Relaxed structures: In0.1875Al0.375Ga0.4375As/GaAs0.8125Sb0.1875 on GaAs(001)

Each layer is strained to the substrate's lattice, and an alloy is one quasirandom cell.

A superlattice of the two layers (Al7As44Ga36In5Sb4), relaxed in r2SCAN:
96
Lattice="7.9917 0 0 0 7.9917 0 0 0 34.8989" pbc="T T T"
In 0.001 0.001 0.75
Ga 3.996 0.088 0.772
Ga 3.996 3.911 0.815
In 0.001 3.996 0.75
As 2.096 0.022 2.281
As 5.897 0.019 2.28
As 2.073 3.974 2.314
As 5.918 3.975 2.312
Al 2.024 1.984 3.724
Ga 5.958 1.984 3.728
Ga 2.053 6.006 3.683
Ga 5.938 6.005 3.686
As 0 6.086 5.033
As 7.991 1.902 5.08
As 3.989 1.995 5.181
As 3.995 5.996 5.172
In 0.003 4.008 6.594
Ga 3.999 3.998 6.585
Al 3.997 7.99 6.589
Al 7.989 7.978 6.582
As 2.011 7.988 8.01
As 5.979 7.988 8.012
As 2.113 3.997 8.108
As 5.886 3.992 8.105
Al 2.051 1.974 9.47
Al 5.94 1.972 9.475
Al 2.049 6.016 9.467
Ga 5.936 6.011 9.472
As 0.001 1.996 10.763
As 0 5.994 10.765
As 3.995 1.973 10.983
As 3.99 6.017 10.978
In 0 3.996 12.394
Ga 3.998 4.001 12.396
In 0 7.99 12.399
Ga 3.999 7.986 12.44
As 2.095 3.999 13.92
As 5.9 4 13.921
As 2.084 7.989 13.939
As 5.91 7.988 13.94
Al 2.039 2.003 15.324
Ga 5.943 2.003 15.33
Ga 2.032 5.99 15.343
Ga 5.958 5.99 15.347
As 7.989 2.004 16.676
As 0 5.989 16.73
As 3.988 2 16.793
As 3.995 5.993 16.799
Ga 7.99 0.029 18.122
Ga 7.99 3.968 18.131
Ga 3.997 0.002 18.2
Ga 3.997 3.995 18.202
As 1.974 0.023 19.575
As 6.018 0.021 19.577
As 1.975 3.975 19.579
As 6.016 3.976 19.581
Ga 1.914 5.996 20.947
Ga 6.078 5.996 20.948
Ga 2 1.998 21.036
Ga 5.992 1.998 21.036
As 0 1.998 22.438
As 0 5.995 22.432
As 3.996 1.999 22.488
Sb 3.996 5.996 22.474
Ga 0.001 0.003 23.846
Ga 0.001 3.994 23.846
Ga 3.996 0.084 24.002
Ga 3.996 3.915 24.001
As 1.94 0.016 25.338
As 6.053 0.016 25.338
As 1.94 3.981 25.339
As 6.053 3.981 25.339
Ga 1.902 5.995 26.746
Ga 6.092 5.995 26.746
Ga 1.885 1.998 26.767
Ga 6.108 1.998 26.767
As 0.001 1.997 28.287
Sb 3.997 1.998 28.259
As 0.001 5.996 28.283
Sb 3.997 5.995 28.262
Ga 0.001 0.014 29.723
Ga 0.001 3.983 29.718
Ga 3.997 0.002 29.872
Ga 3.997 3.995 29.87
As 1.97 0.018 31.213
As 6.024 0.019 31.213
As 1.967 3.979 31.207
As 6.026 3.979 31.207
Ga 1.934 5.991 32.587
Ga 6.062 5.992 32.586
Ga 2.008 2.002 32.67
Ga 5.985 2.002 32.67
As 0.001 1.999 34.024
As 0.001 5.994 34.017
As 3.996 2.01 34.158
Sb 3.999 5.984 34.156
